Relaxed structures from a DFT study of a free-standing (001) film of 6 cation layers cut from polar orthorhombic (Pca21) HfO2; polar axis c, 1×2 cell, with 2 × (OH⁻ added on the positive face and H⁺ added on the negative face), doped with 1 Y for Hf and 1 interstitial H per 52 Å² cell

They can include metastable forms, forms that only their symmetry keeps from distorting, and reference structures, such as a clean host or a free molecule. Many lattices were held, and may come from another functional. Learned potentials proposed many of the starting structures, and made any amorphous part.

A film (5 H, 23 Hf, 50 O and 1 Y atoms), relaxed in r2SCAN+rVV10:
79
Lattice="5.0147 0 0 0 10.4495 0 0 0 30.4" pbc="T T F"
H 1.504 1.942 7.014
O 2.126 1.307 7.4
H 3.439 4.78 7.403
O 2.677 4.161 7.451
O 4.636 5.995 8.079
O 0.579 8.615 8.152
O 0.271 3.229 8.293
O 4.349 0.619 8.688
Hf 3.505 2.466 8.696
Hf 1.17 4.917 8.748
Hf 1.162 10.421 8.782
Hf 4.025 7.701 8.894
O 2.347 6.519 9.737
O 2.752 9.168 9.753
O 2.155 1.352 9.998
O 2.669 3.883 9.985
O 0.399 4.646 10.675
O 4.683 7.212 10.675
O 0.457 9.814 10.723
O 4.491 2.122 10.803
Hf 3.688 0.272 11.108
Hf 1.491 8.067 11.148
Hf 3.608 5.375 11.203
Hf 1.301 2.808 11.289
O 2.322 6.609 12.385
O 2.811 9.212 12.362
O 2.295 1.358 12.464
O 2.718 4.005 12.479
O 4.64 0.658 13.095
O 4.62 5.881 13.081
O 0.488 8.475 13.081
O 0.428 3.291 13.179
Hf 3.688 2.424 13.702
Hf 1.348 5.087 13.737
Hf 3.742 7.687 13.681
Hf 1.374 10.273 13.673
O 2.335 6.5 14.942
O 2.771 9.096 14.937
O 2.319 1.248 14.959
O 2.757 3.872 14.963
O 4.679 7.181 15.544
O 4.653 1.963 15.583
O 0.43 4.592 15.612
O 0.432 9.797 15.567
Hf 3.71 0.182 16.199
Hf 1.386 2.799 16.198
Hf 3.689 5.423 16.204
Hf 1.382 8.031 16.207
O 2.353 1.397 17.458
O 2.755 4.002 17.462
O 2.315 6.612 17.482
O 2.77 9.215 17.489
O 4.692 0.707 18.061
O 0.433 3.297 18.085
O 4.639 5.916 18.068
O 0.401 8.515 18.063
Hf 3.728 2.454 18.683
Hf 1.335 5.087 18.706
Hf 1.399 10.284 18.7
Hf 3.7 7.666 18.789
O 2.743 3.871 19.907
O 2.373 1.298 19.964
O 2.261 6.429 20.009
O 2.814 9.143 20.089
O 0.438 9.85 20.435
O 4.593 7.072 20.591
O 4.719 1.951 20.711
O 0.344 4.501 20.666
Hf 3.791 0.195 21.15
Hf 1.542 2.832 21.205
Hf 3.546 5.326 21.202
Y 1.245 8.043 21.379
O 2.578 4.03 22.439
O 2.315 1.171 22.476
O 2.717 6.74 22.69
O 4.441 9.383 22.7
H 2.373 6.123 23.347
H 2.518 1.405 23.386
H 3.908 8.944 23.368

A film (5 H, 23 Hf, 50 O and 1 Y atoms), relaxed in r2SCAN+rVV10:
79
Lattice="5.0147 0 0 0 10.4495 0 0 0 30.5" pbc="T T F"
H 1.487 1.926 7.009
O 2.109 1.292 7.397
O 2.661 4.148 7.448
H 3.423 4.767 7.401
O 4.619 5.982 8.075
O 0.561 8.601 8.151
O 0.254 3.215 8.292
O 4.331 0.604 8.685
Hf 3.487 2.451 8.693
Hf 1.153 4.904 8.744
Hf 1.144 10.407 8.78
Hf 4.007 7.686 8.892
O 2.329 6.504 9.733
O 2.735 9.154 9.752
O 2.137 1.338 9.996
O 2.651 3.869 9.982
O 0.381 4.633 10.672
O 4.665 7.198 10.674
O 0.439 9.799 10.721
O 4.472 2.108 10.799
Hf 3.67 0.258 11.105
Hf 1.472 8.053 11.145
Hf 3.59 5.361 11.201
Hf 1.282 2.795 11.285
O 2.303 6.595 12.38
O 2.792 9.198 12.361
O 2.276 1.345 12.465
O 2.699 3.991 12.477
O 4.622 0.643 13.089
O 4.6 5.867 13.082
O 0.47 8.461 13.082
O 0.406 3.278 13.17
Hf 3.671 2.409 13.7
Hf 1.327 5.07 13.734
Hf 3.72 7.674 13.679
Hf 1.356 10.261 13.672
O 2.314 6.485 14.933
O 2.754 9.086 14.939
O 2.302 1.234 14.966
O 2.736 3.853 14.96
O 4.653 7.167 15.547
O 4.643 1.948 15.573
O 0.412 4.575 15.613
O 0.409 9.783 15.558
Hf 3.699 0.182 16.201
Hf 1.375 2.78 16.211
Hf 3.663 5.395 16.196
Hf 1.354 8.023 16.192
O 2.353 1.386 17.479
O 2.726 3.991 17.462
O 2.284 6.601 17.46
O 2.753 9.213 17.494
O 4.697 0.686 18.058
O 0.399 3.285 18.084
O 4.603 5.904 18.056
O 0.391 8.501 18.061
Hf 3.724 2.407 18.749
Hf 1.302 5.065 18.677
Hf 3.664 7.671 18.724
Hf 1.397 10.29 18.728
O 2.708 3.885 19.902
O 2.317 1.293 20.008
O 2.216 6.444 19.983
O 2.745 9.007 20.112
O 0.449 9.763 20.447
O 4.621 7.061 20.528
O 4.698 1.983 20.683
O 0.3 4.528 20.654
Hf 1.184 8.014 21.148
Hf 1.481 2.837 21.197
Hf 3.498 5.317 21.178
Y 3.765 0.151 21.406
O 2.544 4.124 22.429
O 2.566 6.991 22.497
O 2.077 1.349 22.634
O 5.009 8.802 22.729
H 4.402 8.175 23.143
H 2.223 6.613 23.314
H 2.246 1.752 23.491

A film (5 H, 23 Hf, 50 O and 1 Y atoms), relaxed in r2SCAN+rVV10:
79
Lattice="5.0147 0 0 0 10.4495 0 0 0 30.4" pbc="T T F"
H 1.502 1.91 7.001
O 2.126 1.274 7.382
O 2.68 4.127 7.433
H 3.442 4.746 7.385
O 4.639 5.96 8.061
O 0.581 8.58 8.134
O 0.273 3.194 8.275
O 4.351 0.584 8.667
Hf 3.507 2.43 8.677
Hf 1.173 4.882 8.73
Hf 1.164 10.386 8.764
Hf 4.028 7.666 8.876
O 2.35 6.483 9.717
O 2.755 9.133 9.734
O 2.158 1.316 9.981
O 2.671 3.847 9.967
O 0.402 4.61 10.659
O 4.686 7.176 10.658
O 0.458 9.778 10.704
O 4.494 2.085 10.785
Hf 3.689 0.236 11.091
Hf 1.494 8.031 11.128
Hf 3.611 5.339 11.185
Hf 1.303 2.771 11.271
O 2.813 9.176 12.342
O 2.296 1.322 12.449
O 2.324 6.573 12.365
O 2.721 3.967 12.459
O 4.64 0.622 13.079
O 4.62 5.844 13.066
O 0.49 8.439 13.061
O 0.431 3.251 13.165
Hf 3.69 2.387 13.689
Hf 1.352 5.05 13.718
Hf 3.745 7.652 13.661
Hf 1.372 10.238 13.657
O 2.317 1.212 14.943
O 2.76 3.839 14.938
O 2.336 6.469 14.918
O 2.768 9.063 14.911
O 4.679 7.152 15.532
O 4.644 1.926 15.588
O 0.436 4.557 15.594
O 0.423 9.761 15.554
Hf 3.694 0.139 16.192
Hf 1.39 2.758 16.178
Hf 3.694 5.391 16.178
Hf 1.394 8.002 16.187
O 2.762 3.961 17.425
O 2.328 1.347 17.45
O 2.325 6.579 17.452
O 2.747 9.184 17.454
O 4.651 5.879 18.048
O 4.658 0.645 18.092
O 0.439 3.259 18.063
O 0.412 8.488 18.074
Hf 3.733 2.424 18.662
Hf 1.356 5.052 18.665
Hf 1.368 10.238 18.723
Hf 3.731 7.626 18.774
O 2.325 1.276 19.936
O 2.758 3.85 19.864
O 2.306 6.399 19.958
O 2.81 9.137 19.962
O 0.383 4.519 20.609
O 4.605 7.108 20.632
O 0.425 9.831 20.63
O 4.688 1.96 20.671
Hf 3.678 0.192 21.109
Hf 1.518 2.832 21.145
Hf 3.59 5.305 21.166
Y 1.479 7.966 21.364
O 2.604 4 22.388
O 2.438 1.424 22.518
O 3.092 9.337 22.603
O 2.683 6.538 22.684
H 2.855 2.11 23.061
H 2.312 5.807 23.198
H 2.803 9.793 23.399

A film (5 H, 23 Hf, 50 O and 1 Y atoms), relaxed in r2SCAN+rVV10:
79
Lattice="5.0147 0 0 0 10.4495 0 0 0 30.6" pbc="T T F"
H 1.461 1.945 6.985
O 2.085 1.308 7.367
O 2.637 4.158 7.434
H 3.398 4.779 7.38
O 4.609 5.978 8.032
O 0.487 8.638 8.053
O 0.218 3.214 8.222
O 4.286 0.617 8.702
Hf 3.455 2.476 8.656
Hf 1.12 4.895 8.732
Hf 1.11 10.404 8.733
Hf 3.989 7.674 8.853
O 2.316 6.497 9.705
O 2.696 9.151 9.691
O 2.1 1.352 9.965
O 2.636 3.855 9.98
O 0.352 4.594 10.628
O 4.675 7.184 10.62
O 0.416 9.791 10.653
O 4.494 2.091 10.806
Hf 3.644 0.273 10.97
Hf 1.458 8.06 11.141
Hf 3.572 5.35 11.18
Hf 1.288 2.795 11.318
O 2.884 9.208 12.322
O 2.316 6.607 12.369
O 2.348 1.339 12.462
O 2.673 4.018 12.508
O 4.641 5.825 12.965
O 0.492 8.499 12.997
O 4.674 0.601 13.104
O 0.408 3.238 13.208
H 4.197 10.276 13.436
Hf 3.775 7.595 13.639
Hf 1.557 10.213 13.728
Hf 3.645 2.471 13.822
Hf 1.313 5.09 13.803
O 2.411 6.449 14.938
O 2.824 8.983 14.93
O 2.298 1.265 14.983
O 2.742 3.879 15.016
O 4.834 7.003 15.325
O 0.511 9.759 15.386
O 4.648 1.98 15.628
O 0.419 4.558 15.661
Hf 1.357 2.743 16.241
Hf 3.7 5.461 16.249
Hf 1.286 8.061 16.223
Y 3.77 10.443 16.48
O 2.763 4.045 17.495
O 2.273 6.632 17.481
O 4.759 8.514 17.471
O 2.296 1.47 17.646
O 2.314 9.201 17.929
O 0.408 3.395 18.129
O 4.605 5.997 18.192
O 4.769 0.847 18.285
Hf 3.694 2.553 18.688
Hf 1.361 5.157 18.652
Hf 3.665 7.782 18.94
Hf 1.388 0.119 19.144
O 2.587 3.884 19.986
O 0.015 9.166 19.961
O 2.165 6.445 20.063
O 2.788 1.35 20.174
O 2.525 9.146 20.589
O 4.571 6.837 20.793
O 0.378 1.159 20.932
O 0.101 4.042 21.002
Hf 3.447 5.212 21.323
Hf 1.637 2.715 21.412
Hf 1.073 7.935 21.411
Hf 3.972 10.342 21.471
O 2.593 3.957 22.619
O 2.324 6.725 22.619
O 0.036 9.135 22.609
O 2.725 1.112 22.688
H 2.161 6.428 23.518
H 2.867 1.317 23.615

A film (5 H, 23 Hf, 50 O and 1 Y atoms), relaxed in r2SCAN+rVV10:
79
Lattice="5.0147 0 0 0 10.4495 0 0 0 30.6" pbc="T T F"
H 1.49 1.953 7.005
O 2.111 1.318 7.396
H 3.427 4.796 7.424
O 2.665 4.176 7.474
O 4.634 5.992 8.084
O 0.514 8.644 8.083
O 0.249 3.231 8.271
O 4.31 0.626 8.725
Hf 3.483 2.49 8.69
Hf 1.151 4.912 8.776
Hf 1.132 10.413 8.76
Hf 4.023 7.69 8.906
O 2.718 9.161 9.728
O 2.346 6.512 9.759
O 2.123 1.361 9.987
O 2.668 3.872 10.019
O 0.384 4.614 10.677
O 4.705 7.194 10.675
O 0.434 9.791 10.683
O 4.517 2.1 10.821
Hf 3.662 0.284 10.995
Hf 3.604 5.365 11.23
Hf 1.489 8.07 11.191
Hf 1.311 2.803 11.342
O 2.345 6.615 12.422
O 2.903 9.221 12.359
O 2.368 1.346 12.479
O 2.71 4.021 12.543
O 4.668 5.841 13.049
O 4.69 0.604 13.131
O 0.511 8.504 13.058
O 0.431 3.248 13.211
H 4.199 10.26 13.395
Hf 3.802 7.603 13.708
Hf 3.662 2.491 13.84
Hf 1.348 5.073 13.836
Hf 1.569 10.231 13.769
O 2.857 9.006 14.942
O 2.325 1.288 14.991
O 2.402 6.455 14.993
O 2.751 3.882 15.065
O 4.765 7.105 15.503
O 0.575 9.764 15.47
O 4.697 2.011 15.594
O 0.417 4.599 15.678
Hf 1.367 2.783 16.306
Hf 3.692 5.449 16.341
Hf 1.379 8.034 16.256
Y 3.801 0.092 16.408
O 2.297 1.45 17.619
O 2.728 4.043 17.579
O 2.3 6.638 17.557
O 0.168 8.632 17.818
O 2.613 9.184 17.799
O 0.336 3.396 18.15
O 4.624 6.053 18.221
O 4.738 0.863 18.269
Hf 3.661 2.482 18.813
Hf 1.311 5.127 18.784
Hf 1.319 10.314 18.886
Hf 3.71 7.787 18.99
O 2.628 3.868 20.045
O 2.337 1.279 20.131
O 2.212 6.456 20.089
O 4.909 9.425 20.119
O 2.421 9.148 20.513
O 0.187 4.416 20.803
O 4.749 1.755 20.944
O 4.541 7.028 20.858
Hf 3.402 5.315 21.335
Hf 3.754 0.106 21.428
Hf 1.465 2.813 21.366
Hf 0.94 8.181 21.554
O 2.303 1.157 22.646
O 2.492 4.048 22.584
O 2.223 6.898 22.655
O 4.887 9.426 22.663
H 2.074 6.577 23.548
H 2.377 1.289 23.595

A film (5 H, 23 Hf, 50 O and 1 Y atoms), relaxed in r2SCAN+rVV10:
79
Lattice="5.0147 0 0 0 10.4495 0 0 0 30.6" pbc="T T F"
H 1.434 1.967 7.014
O 2.052 1.335 7.412
H 3.361 4.81 7.411
O 2.599 4.191 7.467
O 4.583 6.011 8.074
O 0.46 8.679 8.1
O 0.186 3.247 8.281
Hf 3.418 2.517 8.699
O 4.25 0.648 8.759
Hf 1.094 4.928 8.784
Hf 1.073 10.443 8.785
Hf 3.967 7.701 8.896
O 2.288 6.543 9.74
O 2.672 9.185 9.744
O 2.068 1.389 10.01
O 2.603 3.896 10.005
O 0.334 4.632 10.694
O 4.669 7.228 10.659
O 0.394 9.831 10.722
O 4.456 2.116 10.86
Hf 3.612 0.304 11.001
Hf 3.543 5.389 11.244
Hf 1.45 8.091 11.175
Hf 1.262 2.829 11.365
O 2.31 6.696 12.389
O 2.875 9.25 12.401
O 2.302 1.325 12.515
O 2.731 3.96 12.506
O 4.519 5.878 13.017
O 0.508 8.535 13.118
O 4.645 0.599 13.191
O 0.407 3.174 13.253
H 4.128 10.239 13.343
Hf 3.786 7.608 13.713
Hf 3.636 2.513 13.791
Hf 1.524 10.243 13.782
Y 1.313 5.155 13.9
O 2.89 9.125 15.008
O 2.391 1.237 15.052
O 2.836 3.85 15.132
O 2.529 6.563 15.086
O 4.9 7.046 15.473
O 0.503 9.775 15.6
O 4.726 1.933 15.652
O 0.492 4.552 15.99
Hf 3.806 0.195 16.313
Hf 1.469 8.008 16.267
Hf 1.423 2.765 16.359
Hf 3.743 5.43 16.387
O 2.416 1.361 17.577
O 2.831 3.971 17.628
O 2.381 6.622 17.606
O 2.829 9.222 17.682
O 0.405 8.462 17.967
O 4.787 0.732 18.089
O 0.485 3.236 18.315
O 4.666 5.966 18.291
Hf 3.751 2.399 18.845
Hf 1.382 5.072 18.791
Hf 1.39 10.225 18.794
Hf 3.784 7.73 19.001
O 2.361 1.2 20.088
O 2.711 3.805 20.063
O 2.268 6.379 20.113
O 4.975 9.44 20.106
O 2.488 9.069 20.431
O 4.763 1.719 20.836
O 0.245 4.383 20.868
O 4.588 7.005 20.863
Hf 1.504 2.774 21.337
Hf 3.786 0.062 21.381
Hf 3.457 5.262 21.363
Hf 0.989 8.161 21.529
O 2.328 1.111 22.607
O 2.532 3.982 22.584
O 4.92 9.398 22.637
O 2.266 6.897 22.654
H 2.414 1.256 23.553
H 2.17 6.682 23.586

A film (5 H, 23 Hf, 50 O and 1 Y atoms), relaxed in r2SCAN+rVV10:
79
Lattice="5.0147 0 0 0 10.4495 0 0 0 31" pbc="T T F"
H 1.659 8.885 7.004
H 3.526 5.001 7.765
H 1.41 2.273 7.876
O 2.72 5.504 7.94
O 2.028 8.994 7.884
O 2.131 1.638 8.062
O 0.063 3.503 8.427
O 0.249 6.594 8.53
O 4.552 0.48 8.726
Y 3.449 7.509 9.022
Hf 1.156 5.038 9.206
Hf 3.774 2.268 9.257
Hf 1.353 10.392 9.255
O 2.659 3.766 10.301
O 2.644 9.077 10.409
O 2.314 1.189 10.544
O 2.21 6.392 10.49
O 0.322 9.64 10.967
O 4.674 1.836 11.093
O 0.304 4.456 11.084
O 4.563 7.088 11.224
Hf 3.655 0.04 11.716
Hf 1.366 2.743 11.728
Hf 3.613 5.356 11.721
Hf 1.309 7.924 11.702
O 2.702 3.898 12.95
O 2.285 1.289 12.994
O 2.238 6.503 13.006
O 2.697 9.116 12.977
O 4.633 0.575 13.569
O 0.376 3.2 13.599
O 4.585 5.777 13.626
O 0.366 8.439 13.591
Hf 3.663 2.344 14.227
Hf 1.316 4.969 14.249
Hf 3.665 7.562 14.218
Hf 1.337 10.193 14.241
O 2.3 1.147 15.506
O 2.706 3.76 15.491
O 2.297 6.363 15.51
O 2.74 8.982 15.53
O 4.638 1.841 16.065
O 4.655 7.05 16.053
O 0.392 9.698 16.092
O 0.373 4.47 16.152
Hf 3.675 0.079 16.744
Hf 1.337 2.694 16.744
Hf 1.334 7.901 16.733
Hf 3.649 5.335 16.767
O 2.308 1.297 18.008
O 2.703 3.902 18.015
O 2.294 6.538 18.037
O 2.741 9.145 18.152
O 4.682 0.659 18.524
O 0.336 8.38 18.463
O 0.346 3.209 18.628
O 4.587 5.873 18.673
Hf 3.657 2.323 19.246
Hf 1.289 4.998 19.231
Hf 1.29 10.158 19.235
Hf 3.682 7.637 19.416
O 2.27 1.136 20.522
O 2.628 3.727 20.471
O 2.207 6.302 20.532
O 4.897 9.399 20.568
O 2.406 9.003 20.886
O 0.176 4.315 21.235
O 4.673 1.668 21.26
O 4.524 6.932 21.275
Hf 3.696 0.003 21.817
Hf 1.426 2.699 21.759
Hf 3.385 5.193 21.771
Hf 0.892 8.115 21.973
O 2.231 1.055 23.044
O 2.453 3.923 22.995
O 2.184 6.827 23.069
O 4.813 9.334 23.089
H 2.312 1.202 23.99
H 2.085 6.592 23.996

A film (5 H, 23 Hf, 50 O and 1 Y atoms), relaxed in r2SCAN+rVV10:
79
Lattice="5.0147 0 0 0 10.4495 0 0 0 30.8" pbc="T T F"
H 1.549 8.643 7.008
H 1.452 2.146 7.522
O 2.126 1.461 7.703
H 3.549 4.83 7.706
O 2.783 4.23 7.804
O 1.766 8.754 7.939
O 4.897 6.174 8.285
O 0.321 3.251 8.504
O 4.44 0.485 8.556
Hf 1.275 0.025 9.026
Hf 3.624 2.406 8.951
Hf 1.215 4.953 9.039
Y 3.866 7.875 9.119
O 2.32 6.494 10.106
O 2.249 1.288 10.296
O 2.724 3.803 10.301
O 2.577 9.221 10.293
O 0.192 9.547 10.645
O 4.633 1.891 10.897
O 0.382 4.546 10.947
O 4.639 7.105 11.05
Hf 3.649 0.168 11.486
Hf 3.618 5.362 11.501
Hf 1.38 7.983 11.518
Hf 1.329 2.775 11.554
O 2.276 6.536 12.748
O 2.292 1.324 12.788
O 2.716 3.947 12.81
O 2.736 9.165 12.79
O 4.662 0.623 13.348
O 0.389 3.238 13.436
O 4.607 5.822 13.428
O 0.405 8.482 13.379
Hf 3.67 2.389 14.034
Hf 3.699 7.607 14.008
Hf 1.358 10.236 14.048
Hf 1.332 5.011 14.054
O 2.32 1.19 15.307
O 2.727 3.802 15.318
O 2.321 6.415 15.285
O 2.765 9.024 15.336
O 4.678 7.096 15.846
O 4.658 1.881 15.869
O 0.41 9.739 15.889
O 0.398 4.52 15.967
Hf 3.696 0.123 16.548
Hf 1.357 7.945 16.53
Hf 1.353 2.738 16.553
Hf 3.666 5.38 16.564
O 2.329 1.34 17.81
O 2.727 3.948 17.825
O 2.315 6.58 17.826
O 2.761 9.189 17.956
O 4.703 0.704 18.326
O 0.357 8.426 18.259
O 0.369 3.252 18.436
O 4.607 5.921 18.472
Hf 3.677 2.369 19.049
Hf 1.309 5.044 19.029
Hf 1.31 10.202 19.039
Hf 3.706 7.683 19.215
O 2.289 1.182 20.323
O 2.647 3.772 20.275
O 2.229 6.348 20.326
O 4.911 9.44 20.367
O 2.421 9.05 20.69
O 0.194 4.361 21.038
O 4.693 1.713 21.06
O 4.543 6.977 21.076
Hf 3.713 0.05 21.618
Hf 1.444 2.746 21.561
Hf 3.403 5.239 21.571
Hf 0.91 8.161 21.776
O 2.251 1.102 22.846
O 2.471 3.971 22.797
O 2.202 6.871 22.868
O 4.833 9.383 22.89
H 2.333 1.249 23.792
H 2.096 6.626 23.791

A film (5 H, 23 Hf, 50 O and 1 Y atoms), relaxed in r2SCAN+rVV10:
79
Lattice="5.0147 0 0 0 10.4495 0 0 0 30.7" pbc="T T F"
H 1.009 8.605 6.992
H 1.454 2.129 7.395
O 2.114 1.444 7.613
O 2.788 4.223 7.725
H 3.553 4.841 7.675
O 1.153 8.707 7.937
O 4.839 6.088 8.223
O 0.338 3.235 8.476
O 4.375 0.527 8.554
Hf 3.601 2.445 8.885
Hf 1.216 0.074 8.967
Hf 1.228 4.954 8.977
Y 4.028 7.893 9.07
O 2.347 6.514 10.021
O 2.6 9.237 10.119
O 2.232 1.326 10.226
O 2.734 3.832 10.235
O 0.225 9.584 10.626
O 4.621 1.937 10.855
O 0.401 4.572 10.887
O 4.691 7.123 10.974
Hf 3.647 0.203 11.383
Hf 3.634 5.382 11.424
Hf 1.444 8.006 11.421
Hf 1.332 2.799 11.494
O 2.304 1.341 12.71
O 2.734 3.97 12.734
O 2.309 6.563 12.665
O 2.764 9.187 12.673
O 4.671 0.639 13.269
O 4.63 5.842 13.349
O 0.445 8.492 13.303
O 0.413 3.258 13.377
Hf 3.735 7.631 13.927
Hf 3.687 2.405 13.954
Hf 1.355 5.037 13.981
Hf 1.371 10.255 13.957
O 2.336 1.212 15.223
O 2.751 3.825 15.238
O 2.347 6.439 15.202
O 2.788 9.05 15.238
O 4.675 1.905 15.791
O 4.701 7.119 15.764
O 0.432 9.763 15.803
O 0.423 4.547 15.892
Hf 1.382 7.97 16.442
Hf 3.715 0.145 16.461
Hf 1.373 2.76 16.47
Hf 3.687 5.401 16.483
O 2.348 1.361 17.726
O 2.748 3.969 17.743
O 2.335 6.603 17.742
O 2.781 9.21 17.864
O 4.722 0.724 18.241
O 0.378 8.447 18.173
O 0.39 3.273 18.354
O 4.626 5.942 18.392
Hf 1.329 5.065 18.946
Hf 3.697 2.389 18.965
Hf 1.33 10.223 18.951
Hf 3.727 7.705 19.13
O 2.309 1.203 20.239
O 2.668 3.793 20.192
O 2.248 6.37 20.243
O 4.932 9.461 20.281
O 2.442 9.071 20.601
O 4.713 1.734 20.975
O 0.215 4.383 20.955
O 4.563 6.998 20.992
Hf 3.734 0.07 21.532
Hf 1.465 2.767 21.477
Hf 3.424 5.26 21.487
Hf 0.931 8.181 21.689
O 2.492 3.991 22.713
O 2.271 1.121 22.76
O 2.223 6.893 22.783
O 4.854 9.402 22.803
H 2.352 1.266 23.707
H 2.12 6.652 23.708

A film (5 H, 23 Hf, 50 O and 1 Y atoms), relaxed in r2SCAN+rVV10:
79
Lattice="5.0147 0 0 0 10.4495 0 0 0 30.9" pbc="T T F"
H 2.488 3.991 6.991
H 1.389 2.097 7.82
O 2.111 1.43 7.872
O 2.771 4.216 7.883
H 4.103 5.307 7.965
O 4.77 5.968 8.271
O 1.003 8.597 8.474
O 0.321 3.26 8.652
O 4.382 0.482 8.857
Hf 3.632 2.359 9.141
Y 4.022 7.961 9.119
Hf 1.266 4.934 9.248
Hf 1.243 10.396 9.203
O 2.379 6.482 10.179
O 2.743 3.855 10.375
O 2.743 9.229 10.376
O 2.254 1.321 10.464
O 4.751 7.131 11.011
O 4.613 1.999 11.095
O 0.415 4.569 11.074
O 0.382 9.749 11.056
Hf 3.682 0.219 11.638
Hf 3.658 5.433 11.606
Hf 1.46 8.038 11.575
Hf 1.361 2.781 11.709
O 2.337 6.599 12.83
O 2.32 1.366 12.942
O 2.749 4.001 12.901
O 2.786 9.203 12.902
O 4.674 0.67 13.534
O 4.659 5.887 13.489
O 0.46 8.488 13.505
O 0.43 3.283 13.581
Hf 3.742 7.664 14.13
Hf 3.702 2.436 14.171
Hf 1.368 5.065 14.16
Hf 1.38 10.259 14.159
O 2.334 1.235 15.433
O 2.755 3.858 15.427
O 2.358 6.459 15.387
O 2.793 9.07 15.452
O 4.668 1.941 16.017
O 4.71 7.133 15.96
O 0.435 9.78 16.008
O 0.426 4.571 16.069
Hf 1.385 7.99 16.644
Hf 3.718 0.17 16.665
Hf 1.38 2.785 16.666
Hf 3.694 5.422 16.681
O 2.348 1.384 17.931
O 2.751 3.991 17.937
O 2.341 6.622 17.936
O 2.787 9.232 18.071
O 4.724 0.743 18.449
O 0.385 8.467 18.374
O 0.393 3.299 18.548
O 4.633 5.963 18.589
Hf 1.335 5.086 19.145
Hf 3.703 2.41 19.163
Hf 1.336 10.245 19.155
Hf 3.734 7.728 19.332
O 2.316 1.225 20.441
O 2.675 3.815 20.389
O 2.258 6.392 20.439
O 4.937 9.48 20.483
O 2.448 9.093 20.805
O 4.721 1.756 21.178
O 0.224 4.405 21.152
O 4.571 7.019 21.193
Hf 3.741 0.094 21.734
Hf 1.473 2.789 21.677
Hf 3.432 5.282 21.684
Hf 0.937 8.205 21.893
O 2.501 4.013 22.912
O 2.278 1.144 22.962
O 2.23 6.912 22.982
O 4.86 9.426 23.006
H 2.359 1.29 23.909
H 2.122 6.662 23.903
